Relaxed structures from a DFT study of Mn at the Σ5 (001) twist grain boundary in fcc Rh

They can include metastable forms and reference structures, such as a clean host or a free molecule. Learned potentials proposed many of the starting structures, and made any amorphous part.

A periodic cell (MnRh149, net moment 2.1 μB), relaxed in r2SCAN with the first 20 atoms held:
150
Lattice="6.0093 6.0093 0 -6.0093 6.0093 0 -1.7949 2.9904 29.013" pbc="T T T"
Rh 1.199 3.612 0.053
Rh 1.199 9.621 0.053
Rh -1.803 6.61 1.849
Rh 4.206 6.611 1.849
Rh 0.623 1.818 2.097
Rh -0.586 4.186 2.097
Rh -4.228 5.393 2.096
Rh 1.781 5.392 2.096
Rh 0.623 7.827 2.097
Rh -3.02 9.035 2.098
Rh 2.989 9.035 2.098
Rh -0.586 10.195 2.097
Rh -1.814 4.178 28.816
Rh -4.18 5.386 28.814
Rh -3.021 7.82 28.818
Rh 2.988 7.82 28.818
Rh -5.389 9.029 28.817
Rh 0.62 9.029 28.817
Rh -1.814 10.187 28.816
Rh -4.18 11.394 28.814
Rh -1.206 2.39 3.915
Rh -2.4 4.819 3.916
Rh 3.608 4.821 3.917
Rh -0.013 6.011 3.917
Rh -3.595 7.206 3.916
Rh 2.413 7.205 3.916
Rh -1.207 8.401 3.914
Rh -0.011 12.021 3.916
Rh 1.203 3.606 3.954
Rh 1.203 9.614 3.954
Rh 0.6 1.793 5.83
Rh -0.609 4.206 5.83
Rh -4.2 5.412 5.834
Rh 1.803 5.415 5.835
Rh -1.803 6.608 5.827
Rh 4.206 6.608 5.826
Rh 0.595 7.805 5.83
Rh -2.998 9.011 5.829
Rh 3.01 9.007 5.829
Rh -0.607 10.22 5.829
Rh -1.195 2.402 7.727
Rh 1.195 3.604 7.739
Rh -2.415 4.805 7.726
Rh -0.001 6.006 7.73
Rh -3.601 7.215 7.73
Rh 2.413 7.22 7.726
Rh -1.192 8.406 7.723
Rh 1.196 9.613 7.733
Rh -2.413 10.809 7.729
Rh -0.006 12.009 7.723
Rh -0.596 4.206 9.633
Rh -4.204 5.409 9.629
Rh 1.798 5.405 9.632
Rh -1.804 6.599 9.627
Rh 4.201 6.6 9.624
Rh -5.401 7.808 9.63
Rh 0.603 7.807 9.632
Rh -3.016 9.013 9.626
Rh 2.996 9.01 9.63
Rh -0.603 10.226 9.629
Rh -1.201 2.402 11.504
Rh -2.402 4.8 11.542
Rh 0.013 6.001 11.549
Rh -3.616 7.202 11.545
Rh 2.388 7.18 11.542
Rh -1.22 8.424 11.504
Rh 1.204 9.627 11.543
Rh -2.42 10.814 11.543
Rh 0.021 12.028 11.542
Mn 1.203 3.629 11.554
Rh -0.629 4.184 13.36
Rh -1.784 6.626 13.362
Rh 4.223 6.623 13.359
Rh -5.424 7.832 13.356
Rh 0.575 7.836 13.361
Rh -2.991 8.995 13.356
Rh 3.016 8.983 13.358
Rh -0.623 10.206 13.36
Rh -4.201 5.406 13.606
Rh 1.801 5.416 13.607
Rh -1.193 2.399 15.407
Rh -1.192 8.41 15.412
Rh -3.622 9.63 15.65
Rh 0.023 4.829 15.65
Rh -2.411 5.982 15.655
Rh -4.773 7.197 15.652
Rh 1.235 7.195 15.652
Rh 2.388 9.627 15.651
Rh 0.023 10.838 15.653
Rh -2.408 11.996 15.657
Rh -1.792 4.189 17.47
Rh -4.199 5.403 17.509
Rh 1.81 5.405 17.508
Rh -0.598 6.62 17.47
Rh -2.987 7.813 17.47
Rh 3.026 7.813 17.473
Rh -5.415 9.008 17.471
Rh 0.595 9.006 17.47
Rh -1.793 10.198 17.468
Rh -0.595 12.629 17.471
Rh -1.194 2.4 19.387
Rh -0.002 4.802 19.384
Rh -2.389 6.008 19.384
Rh -4.803 7.214 19.386
Rh 1.206 7.214 19.386
Rh -1.195 8.409 19.386
Rh -3.597 9.603 19.384
Rh 2.412 9.603 19.385
Rh -0.002 10.81 19.384
Rh -2.389 12.017 19.384
Rh -1.802 4.203 21.283
Rh -4.201 5.405 21.285
Rh 1.809 5.404 21.285
Rh -0.589 6.606 21.287
Rh -2.998 7.801 21.283
Rh 3.011 7.802 21.282
Rh -5.403 9.015 21.283
Rh 0.606 9.015 21.283
Rh -1.802 10.211 21.282
Rh -0.589 12.615 21.288
Rh 0.011 4.802 23.186
Rh -2.397 5.999 23.186
Rh -4.802 7.212 23.186
Rh 1.207 7.212 23.186
Rh -7.212 8.408 23.181
Rh -1.202 8.408 23.182
Rh -3.6 9.609 23.183
Rh 2.409 9.609 23.183
Rh 0.011 10.811 23.186
Rh -2.397 12.008 23.186
Rh -1.789 4.202 25.084
Rh -4.204 5.411 25.084
Rh -0.597 6.605 25.082
Rh -2.998 7.799 25.083
Rh 3.012 7.799 25.083
Rh -5.411 9.006 25.084
Rh 0.598 9.005 25.085
Rh -1.789 10.212 25.085
Rh -4.203 11.42 25.084
Rh -0.597 12.614 25.082
Rh 0.001 4.814 26.999
Rh -2.387 6.007 26.997
Rh -4.816 7.201 26.998
Rh 1.194 7.2 26.998
Rh -7.203 8.393 26.999
Rh -1.194 8.393 26.999
Rh -3.601 9.608 26.96
Rh 2.409 9.608 26.96
Rh 0.001 10.824 26.999
Rh -2.386 12.017 26.997

A periodic cell (MnRh149, net moment 2.2 μB), relaxed in r2SCAN with the first 20 atoms held:
150
Lattice="6.0093 6.0093 0 -6.0093 6.0093 0 -1.7949 2.9904 29.013" pbc="T T T"
Rh 1.199 3.612 0.053
Rh 1.199 9.621 0.053
Rh -1.803 6.61 1.849
Rh 4.206 6.611 1.849
Rh 0.623 1.818 2.097
Rh -0.586 4.186 2.097
Rh -4.228 5.393 2.096
Rh 1.781 5.392 2.096
Rh 0.623 7.827 2.097
Rh -3.02 9.035 2.098
Rh 2.989 9.035 2.098
Rh -0.586 10.195 2.097
Rh -1.814 4.178 28.816
Rh -4.18 5.386 28.814
Rh -3.021 7.82 28.818
Rh 2.988 7.82 28.818
Rh -5.389 9.029 28.817
Rh 0.62 9.029 28.817
Rh -1.814 10.187 28.816
Rh -4.18 11.394 28.814
Rh -1.206 2.391 3.914
Rh -2.4 4.821 3.917
Rh 3.609 4.822 3.917
Rh -0.013 6.012 3.917
Rh -3.595 7.206 3.916
Rh 2.414 7.206 3.917
Rh -1.206 8.401 3.914
Rh -0.012 12.021 3.917
Rh 1.203 3.606 3.954
Rh 1.203 9.616 3.954
Rh 0.6 1.795 5.829
Rh -0.608 4.209 5.828
Rh -4.204 5.416 5.833
Rh 1.805 5.416 5.833
Rh -1.802 6.609 5.829
Rh 4.207 6.61 5.829
Rh 0.6 7.805 5.829
Rh -2.997 9.012 5.828
Rh 3.012 9.012 5.828
Rh -0.608 10.218 5.828
Rh -1.195 2.404 7.726
Rh 1.195 3.607 7.733
Rh -2.41 4.802 7.729
Rh 0 6.01 7.73
Rh -3.599 7.217 7.73
Rh 2.411 7.217 7.73
Rh -1.196 8.413 7.726
Rh 1.195 9.616 7.733
Rh -2.41 10.811 7.729
Rh 0 12.019 7.73
Rh -0.6 4.215 9.632
Rh -4.207 5.41 9.629
Rh 1.802 5.41 9.632
Rh -1.805 6.604 9.626
Rh 4.204 6.603 9.627
Rh -5.402 7.811 9.631
Rh 0.609 7.811 9.632
Rh -3.012 9.017 9.632
Rh 2.998 9.017 9.632
Rh -0.6 10.224 9.631
Rh -1.203 2.404 11.507
Rh 1.206 3.62 11.546
Rh -2.414 4.813 11.542
Rh 0.013 6.008 11.544
Rh -3.608 7.198 11.542
Rh 2.4 7.197 11.543
Rh -1.203 8.414 11.506
Rh 1.205 9.629 11.544
Rh -2.415 10.822 11.543
Rh 0.012 12.018 11.543
Rh -0.623 4.191 13.364
Rh -1.783 6.627 13.363
Rh 4.226 6.629 13.364
Rh -5.423 7.836 13.362
Rh 0.583 7.836 13.364
Rh -2.986 8.993 13.361
Rh 3.021 8.993 13.36
Rh -0.623 10.202 13.363
Rh -4.206 5.408 13.599
Rh 1.803 5.408 13.612
Rh -1.197 2.395 15.41
Rh -1.197 8.405 15.412
Rh 0.029 4.824 15.665
Rh -2.417 5.985 15.654
Rh -4.788 7.182 15.65
Rh 1.232 7.178 15.66
Rh -3.627 9.631 15.662
Rh 2.393 9.626 15.653
Rh 0.024 10.822 15.656
Rh -2.422 11.985 15.663
Rh -1.785 4.199 17.473
Rh -4.202 5.4 17.513
Mn 1.808 5.4 17.532
Rh -0.597 6.618 17.466
Rh -3.003 7.818 17.472
Rh 3.026 7.805 17.467
Rh -5.419 9.003 17.468
Rh 0.609 8.991 17.473
Rh -1.798 10.19 17.466
Rh -0.609 12.609 17.472
Rh -1.196 2.395 19.387
Rh -0.001 4.801 19.378
Rh -2.39 6.008 19.386
Rh -4.809 7.211 19.388
Rh 1.207 7.206 19.38
Rh -1.196 8.404 19.386
Rh -3.601 9.602 19.378
Rh 2.415 9.597 19.387
Rh -0.005 10.802 19.386
Rh -2.394 12.009 19.378
Rh -1.809 4.195 21.287
Rh -4.202 5.401 21.286
Rh 1.808 5.401 21.278
Rh -0.588 6.602 21.285
Rh -2.995 7.793 21.287
Rh 3.009 7.795 21.281
Rh -5.404 9.013 21.281
Rh 0.601 9.016 21.287
Rh -1.806 10.208 21.28
Rh -0.585 12.615 21.291
Rh 0.01 4.8 23.184
Rh -2.399 5.999 23.184
Rh -4.807 7.208 23.184
Rh 1.207 7.209 23.184
Rh -7.213 8.405 23.184
Rh -1.203 8.405 23.184
Rh -3.602 9.607 23.181
Rh 2.412 9.607 23.182
Rh 0.011 10.805 23.184
Rh -2.399 12.004 23.184
Rh -1.789 4.202 25.084
Rh -4.204 5.408 25.085
Rh -0.598 6.604 25.082
Rh -3 7.798 25.082
Rh 3.012 7.797 25.082
Rh -5.413 9.004 25.084
Rh 0.599 9.003 25.084
Rh -1.789 10.208 25.084
Rh -4.204 11.418 25.084
Rh -0.598 12.61 25.082
Rh 0 4.815 26.998
Rh -2.388 6.007 26.997
Rh -4.817 7.199 26.998
Rh 1.194 7.2 26.997
Rh -7.203 8.392 27.001
Rh -1.194 8.392 27.001
Rh -3.602 9.607 26.959
Rh 2.409 9.608 26.96
Rh 0.002 10.822 26.998
Rh -2.386 12.014 26.996

A periodic cell (MnRh149, net moment 2.1 μB), relaxed in r2SCAN with the first 20 atoms held:
150
Lattice="6.0093 6.0093 0 -6.0093 6.0093 0 -1.7949 2.9904 29.013" pbc="T T T"
Rh 1.199 3.612 0.053
Rh 1.199 9.621 0.053
Rh -1.803 6.61 1.849
Rh 4.206 6.611 1.849
Rh 0.623 1.818 2.097
Rh -0.586 4.186 2.097
Rh -4.228 5.393 2.096
Rh 1.781 5.392 2.096
Rh 0.623 7.827 2.097
Rh -3.02 9.035 2.098
Rh 2.989 9.035 2.098
Rh -0.586 10.195 2.097
Rh -1.814 4.178 28.816
Rh -4.18 5.386 28.814
Rh -3.021 7.82 28.818
Rh 2.988 7.82 28.818
Rh -5.389 9.029 28.817
Rh 0.62 9.029 28.817
Rh -1.814 10.187 28.816
Rh -4.18 11.394 28.814
Rh -1.206 2.39 3.914
Rh -2.4 4.821 3.916
Rh 3.609 4.821 3.916
Rh -0.012 6.011 3.917
Rh -3.595 7.206 3.916
Rh 2.414 7.205 3.916
Rh -1.206 8.4 3.914
Rh -0.012 12.021 3.917
Rh 1.203 3.605 3.954
Rh 1.204 9.615 3.954
Rh 0.6 1.794 5.828
Rh -0.608 4.207 5.828
Rh -4.203 5.414 5.833
Rh 1.806 5.414 5.833
Rh -1.802 6.608 5.828
Rh 4.207 6.608 5.829
Rh 0.6 7.803 5.828
Rh -2.997 9.01 5.828
Rh 3.012 9.01 5.827
Rh -0.608 10.217 5.828
Rh -1.195 2.401 7.726
Rh 1.197 3.603 7.732
Rh -2.409 4.8 7.728
Rh 0.001 6.007 7.729
Rh -3.598 7.214 7.73
Rh 2.411 7.215 7.729
Rh -1.195 8.411 7.726
Rh 1.196 9.614 7.732
Rh -2.409 10.809 7.728
Rh 0.001 12.017 7.729
Rh -0.599 4.212 9.63
Rh -4.207 5.407 9.631
Rh 1.804 5.406 9.629
Rh -1.804 6.6 9.625
Rh 4.205 6.601 9.625
Rh -5.4 7.808 9.63
Rh 0.609 7.808 9.63
Rh -3.011 9.014 9.631
Rh 2.998 9.015 9.63
Rh -0.599 10.221 9.631
Rh -1.201 2.402 11.504
Rh 1.208 3.616 11.545
Rh -2.413 4.81 11.543
Rh 0.015 6.004 11.54
Rh -3.609 7.194 11.542
Rh 2.404 7.194 11.54
Rh -1.202 8.409 11.505
Rh 1.207 9.625 11.546
Rh -2.414 10.818 11.542
Rh 0.012 12.013 11.543
Rh -0.62 4.189 13.364
Rh -1.778 6.62 13.36
Rh 4.232 6.618 13.359
Rh -5.423 7.834 13.361
Rh 0.59 7.829 13.358
Rh -2.986 8.986 13.364
Rh 3.023 8.986 13.361
Rh -0.621 10.196 13.364
Rh -4.201 5.404 13.6
Rh 1.808 5.405 13.605
Rh -1.192 2.397 15.406
Rh -1.201 8.397 15.405
Rh -4.782 7.186 15.65
Rh 0.015 4.83 15.658
Rh -2.425 5.978 15.653
Rh 1.226 7.19 15.652
Rh -3.631 9.631 15.653
Rh 2.384 9.618 15.655
Rh 0.016 10.828 15.658
Rh -2.415 11.992 15.659
Rh -1.798 4.186 17.472
Rh -4.219 5.389 17.51
Rh 1.809 5.401 17.509
Rh -0.613 6.633 17.47
Rh -2.987 7.815 17.464
Rh 3.032 7.797 17.471
Rh -5.404 9.014 17.472
Rh 0.587 9.01 17.47
Mn -1.798 10.184 17.46
Rh -0.606 12.62 17.468
Rh -1.194 2.396 19.389
Rh -0.006 4.806 19.385
Rh -2.396 6.008 19.383
Rh -4.804 7.214 19.385
Rh 1.202 7.213 19.386
Rh -1.2 8.41 19.385
Rh -3.596 9.608 19.381
Rh 2.407 9.596 19.386
Rh -0.008 10.811 19.389
Rh -2.392 12.015 19.385
Rh -1.804 4.202 21.282
Rh -4.198 5.408 21.289
Rh 1.808 5.403 21.284
Rh -0.588 6.6 21.29
Rh -3 7.802 21.282
Rh 3.003 7.808 21.289
Rh -5.411 9.01 21.285
Rh 0.601 9.014 21.283
Rh -1.805 10.211 21.276
Rh -0.593 12.615 21.287
Rh 0.007 4.805 23.185
Rh -2.404 5.996 23.185
Rh -4.805 7.212 23.188
Rh 1.204 7.212 23.188
Rh -7.21 8.409 23.181
Rh -1.206 8.407 23.18
Rh -3.603 9.609 23.181
Rh 2.409 9.605 23.182
Rh 0.009 10.81 23.184
Rh -2.399 12.008 23.185
Rh -1.791 4.202 25.085
Rh -4.206 5.409 25.085
Rh -0.599 6.605 25.083
Rh -3 7.799 25.082
Rh 3.011 7.798 25.083
Rh -5.413 9.007 25.085
Rh 0.596 9.005 25.084
Rh -1.791 10.211 25.085
Rh -4.205 11.42 25.084
Rh -0.598 12.614 25.082
Rh 0 4.815 26.999
Rh -2.388 6.006 26.997
Rh -4.818 7.2 27.001
Rh 1.193 7.201 27
Rh -7.203 8.394 26.999
Rh -1.196 8.393 26.998
Rh -3.603 9.609 26.96
Rh 2.409 9.607 26.96
Rh 0.001 10.822 26.998
Rh -2.386 12.016 26.997

A periodic cell (MnRh149, net moment 2.2 μB), relaxed in r2SCAN with the first 20 atoms held:
150
Lattice="6.0093 6.0093 0 -6.0093 6.0093 0 -1.7949 2.9904 29.013" pbc="T T T"
Rh 1.199 3.612 0.053
Rh 1.199 9.621 0.053
Rh -1.803 6.61 1.849
Rh 4.206 6.611 1.849
Rh 0.623 1.818 2.097
Rh -0.586 4.186 2.097
Rh -4.228 5.393 2.096
Rh 1.781 5.392 2.096
Rh 0.623 7.827 2.097
Rh -3.02 9.035 2.098
Rh 2.989 9.035 2.098
Rh -0.586 10.195 2.097
Rh -1.814 4.178 28.816
Rh -4.18 5.386 28.814
Rh -3.021 7.82 28.818
Rh 2.988 7.82 28.818
Rh -5.389 9.029 28.817
Rh 0.62 9.029 28.817
Rh -1.814 10.187 28.816
Rh -4.18 11.394 28.814
Rh -1.205 2.391 3.914
Rh -2.399 4.822 3.916
Rh 3.61 4.822 3.917
Rh -0.012 6.012 3.916
Rh -3.594 7.207 3.916
Rh 2.415 7.207 3.916
Rh -1.205 8.401 3.914
Rh -0.012 12.022 3.916
Rh 1.204 3.607 3.954
Rh 1.204 9.616 3.954
Rh 0.602 1.796 5.828
Rh -0.607 4.209 5.828
Rh -4.202 5.417 5.833
Rh 1.807 5.417 5.833
Rh -1.801 6.61 5.829
Rh 4.209 6.611 5.829
Rh 0.602 7.806 5.828
Rh -2.996 9.013 5.827
Rh 3.014 9.013 5.827
Rh -0.607 10.219 5.828
Rh -1.193 2.405 7.726
Rh 1.199 3.608 7.733
Rh -2.408 4.804 7.729
Rh 0.002 6.011 7.729
Rh -3.597 7.219 7.729
Rh 2.412 7.219 7.73
Rh -1.193 8.414 7.726
Rh 1.198 9.617 7.732
Rh -2.407 10.813 7.728
Rh 0.003 12.021 7.729
Rh -0.597 4.217 9.63
Rh -4.204 5.411 9.631
Rh 1.806 5.412 9.629
Rh -1.803 6.605 9.625
Rh 4.208 6.605 9.626
Rh -5.397 7.812 9.63
Rh 0.611 7.812 9.631
Rh -3.009 9.018 9.63
Rh 3.001 9.019 9.631
Rh -0.597 10.226 9.63
Rh -1.199 2.406 11.505
Rh 1.21 3.622 11.542
Rh -2.41 4.815 11.543
Rh 0.016 6.012 11.541
Rh -3.605 7.199 11.544
Rh 2.406 7.198 11.542
Rh -1.201 8.416 11.504
Rh 1.21 9.629 11.546
Rh -2.41 10.825 11.542
Rh 0.016 12.018 11.542
Rh -0.615 4.198 13.358
Rh -1.775 6.63 13.363
Rh 4.233 6.63 13.367
Rh -5.417 7.841 13.36
Rh 0.595 7.843 13.359
Rh -2.984 8.997 13.36
Rh 3.028 8.995 13.362
Rh -0.62 10.204 13.361
Rh -4.202 5.414 13.6
Rh 1.807 5.412 13.604
Rh -1.189 2.392 15.406
Rh -1.2 8.411 15.406
Rh 0.016 4.817 15.657
Rh -2.411 5.978 15.655
Rh -4.78 7.176 15.65
Rh 1.224 7.187 15.655
Rh -3.635 9.617 15.654
Rh 2.386 9.619 15.655
Rh 0.02 10.829 15.655
Rh -2.423 11.981 15.654
Rh -1.804 4.178 17.469
Rh -4.191 5.382 17.51
Rh 1.805 5.401 17.509
Rh -0.589 6.623 17.471
Rh -2.989 7.806 17.472
Mn 3.031 7.805 17.46
Rh -5.434 8.989 17.471
Rh 0.597 8.994 17.468
Rh -1.81 10.206 17.471
Rh -0.608 12.626 17.463
Rh -1.201 2.39 19.386
Rh -0.009 4.795 19.386
Rh -2.39 6.001 19.387
Rh -4.81 7.204 19.384
Rh 1.201 7.21 19.388
Rh -1.198 8.407 19.388
Rh -3.607 9.597 19.386
Rh 2.405 9.594 19.389
Rh -0.01 10.808 19.383
Rh -2.4 12.017 19.381
Rh -1.807 4.196 21.283
Rh -4.21 5.404 21.288
Rh 1.805 5.402 21.285
Rh -0.601 6.596 21.294
Rh -3.003 7.798 21.282
Rh 3.007 7.797 21.276
Rh -5.402 9.014 21.286
Rh 0.601 9.009 21.282
Rh -1.802 10.203 21.286
Rh -0.595 12.611 21.286
Rh 0.008 4.798 23.189
Rh -2.397 5.997 23.185
Rh -4.804 7.204 23.184
Rh 1.203 7.209 23.185
Rh -7.215 8.403 23.18
Rh -1.208 8.408 23.181
Rh -3.608 9.604 23.182
Rh 2.406 9.605 23.182
Rh 0.007 10.808 23.188
Rh -2.402 12.004 23.185
Rh -1.791 4.199 25.085
Rh -4.205 5.408 25.084
Rh -0.599 6.604 25.083
Rh -3.001 7.797 25.083
Rh 3.01 7.797 25.083
Rh -5.415 9.002 25.085
Rh 0.596 9.004 25.084
Rh -1.792 10.209 25.084
Rh -4.206 11.418 25.084
Rh -0.599 12.611 25.081
Rh 0 4.814 27.001
Rh -2.387 6.006 26.997
Rh -4.816 7.199 26.998
Rh 1.192 7.201 26.998
Rh -7.204 8.391 26.999
Rh -1.196 8.393 26.999
Rh -3.603 9.606 26.96
Rh 2.408 9.607 26.959
Rh 0 10.823 27.001
Rh -2.389 12.015 26.996

A periodic cell (MnRh149, net moment 2.2 μB), relaxed in r2SCAN with the first 20 atoms held:
150
Lattice="6.0093 6.0093 0 -6.0093 6.0093 0 -1.7949 2.9904 29.013" pbc="T T T"
Rh 1.199 3.612 0.053
Rh 1.199 9.621 0.053
Rh -1.803 6.61 1.849
Rh 4.206 6.611 1.849
Rh 0.623 1.818 2.097
Rh -0.586 4.186 2.097
Rh -4.228 5.393 2.096
Rh 1.781 5.392 2.096
Rh 0.623 7.827 2.097
Rh -3.02 9.035 2.098
Rh 2.989 9.035 2.098
Rh -0.586 10.195 2.097
Rh -1.814 4.178 28.816
Rh -4.18 5.386 28.814
Rh -3.021 7.82 28.818
Rh 2.988 7.82 28.818
Rh -5.389 9.029 28.817
Rh 0.62 9.029 28.817
Rh -1.814 10.187 28.816
Rh -4.18 11.394 28.814
Rh -1.206 2.392 3.914
Rh -2.401 4.823 3.916
Rh 3.609 4.823 3.916
Rh -0.013 6.013 3.916
Rh -3.596 7.207 3.916
Rh 2.414 7.207 3.916
Rh -1.206 8.402 3.914
Rh -0.013 12.022 3.916
Rh 1.203 3.607 3.954
Rh 1.203 9.617 3.954
Rh 0.599 1.797 5.828
Rh -0.609 4.211 5.828
Rh -4.205 5.418 5.833
Rh 1.804 5.418 5.833
Rh -1.804 6.612 5.829
Rh 4.206 6.612 5.829
Rh 0.599 7.807 5.828
Rh -2.998 9.014 5.827
Rh 3.011 9.014 5.827
Rh -0.609 10.22 5.828
Rh -1.197 2.407 7.726
Rh 1.194 3.609 7.732
Rh -2.412 4.805 7.728
Rh -0.002 6.013 7.729
Rh -3.6 7.22 7.73
Rh 2.409 7.221 7.729
Rh -1.197 8.416 7.726
Rh 1.194 9.62 7.732
Rh -2.412 10.815 7.729
Rh -0.002 12.022 7.729
Rh -0.602 4.218 9.631
Rh -4.208 5.414 9.631
Rh 1.8 5.415 9.629
Rh -1.807 6.608 9.626
Rh 4.203 6.608 9.625
Rh -5.403 7.814 9.63
Rh 0.606 7.816 9.631
Rh -3.014 9.021 9.63
Rh 2.995 9.021 9.631
Rh -0.601 10.229 9.63
Rh -1.206 2.407 11.504
Rh 1.201 3.624 11.543
Rh -2.415 4.819 11.543
Rh 0.011 6.014 11.542
Rh -3.611 7.203 11.543
Rh 2.397 7.203 11.542
Rh -1.206 8.419 11.505
Rh 1.204 9.633 11.545
Rh -2.418 10.828 11.54
Rh 0.011 12.022 11.544
Rh -0.629 4.204 13.359
Rh -1.785 6.635 13.364
Rh 4.223 6.632 13.364
Rh -5.427 7.844 13.364
Rh 0.583 7.844 13.367
Rh -2.994 9.001 13.355
Rh 3.019 8.997 13.358
Rh -0.628 10.21 13.36
Rh -4.211 5.413 13.6
Rh 1.798 5.411 13.604
Rh -1.203 2.393 15.406
Rh -1.195 8.412 15.405
Rh 0.022 4.816 15.661
Rh -2.41 5.978 15.656
Rh -4.779 7.189 15.652
Rh 1.236 7.177 15.65
Rh -3.621 9.617 15.655
Rh 2.387 9.62 15.653
Rh 0.032 10.829 15.655
Rh -2.408 11.976 15.655
Rh -1.789 4.187 17.469
Rh -4.184 5.409 17.51
Rh 1.806 5.397 17.509
Mn -0.597 6.624 17.459
Rh -2.98 7.797 17.469
Rh 3.011 7.793 17.471
Rh -5.426 9.01 17.471
Rh 0.594 8.992 17.465
Rh -1.782 10.173 17.47
Rh -0.597 12.621 17.472
Rh -1.197 2.392 19.389
Rh -0.003 4.794 19.386
Rh -2.387 5.999 19.39
Rh -4.801 7.21 19.388
Rh 1.202 7.199 19.384
Rh -1.192 8.398 19.386
Rh -3.596 9.593 19.384
Rh 2.41 9.593 19.384
Rh 0.001 10.801 19.383
Rh -2.389 12.004 19.385
Rh -1.801 4.194 21.283
Rh -4.206 5.393 21.288
Rh 1.807 5.398 21.285
Rh -0.589 6.599 21.281
Rh -2.996 7.794 21.283
Rh 3.015 7.798 21.285
Rh -5.398 9 21.289
Rh 0.605 9.006 21.282
Rh -1.806 10.21 21.286
Rh -0.59 12.608 21.287
Rh 0.01 4.796 23.185
Rh -2.397 5.994 23.185
Rh -4.804 7.21 23.185
Rh 1.207 7.206 23.184
Rh -7.216 8.399 23.182
Rh -1.201 8.402 23.18
Rh -3.6 9.604 23.186
Rh 2.409 9.603 23.186
Rh 0.016 10.808 23.184
Rh -2.395 11.999 23.185
Rh -1.789 4.198 25.084
Rh -4.203 5.408 25.085
Rh -0.597 6.601 25.082
Rh -2.997 7.796 25.082
Rh 3.012 7.794 25.084
Rh -5.413 9.002 25.085
Rh 0.599 9.002 25.084
Rh -1.788 10.207 25.085
Rh -4.204 11.415 25.084
Rh -0.597 12.61 25.082
Rh 0 4.812 26.998
Rh -2.387 6.006 26.997
Rh -4.817 7.199 26.998
Rh 1.194 7.198 26.997
Rh -7.203 8.391 26.999
Rh -1.193 8.392 26.999
Rh -3.601 9.606 26.961
Rh 2.409 9.606 26.962
Rh 0.002 10.822 26.998
Rh -2.386 12.014 26.997
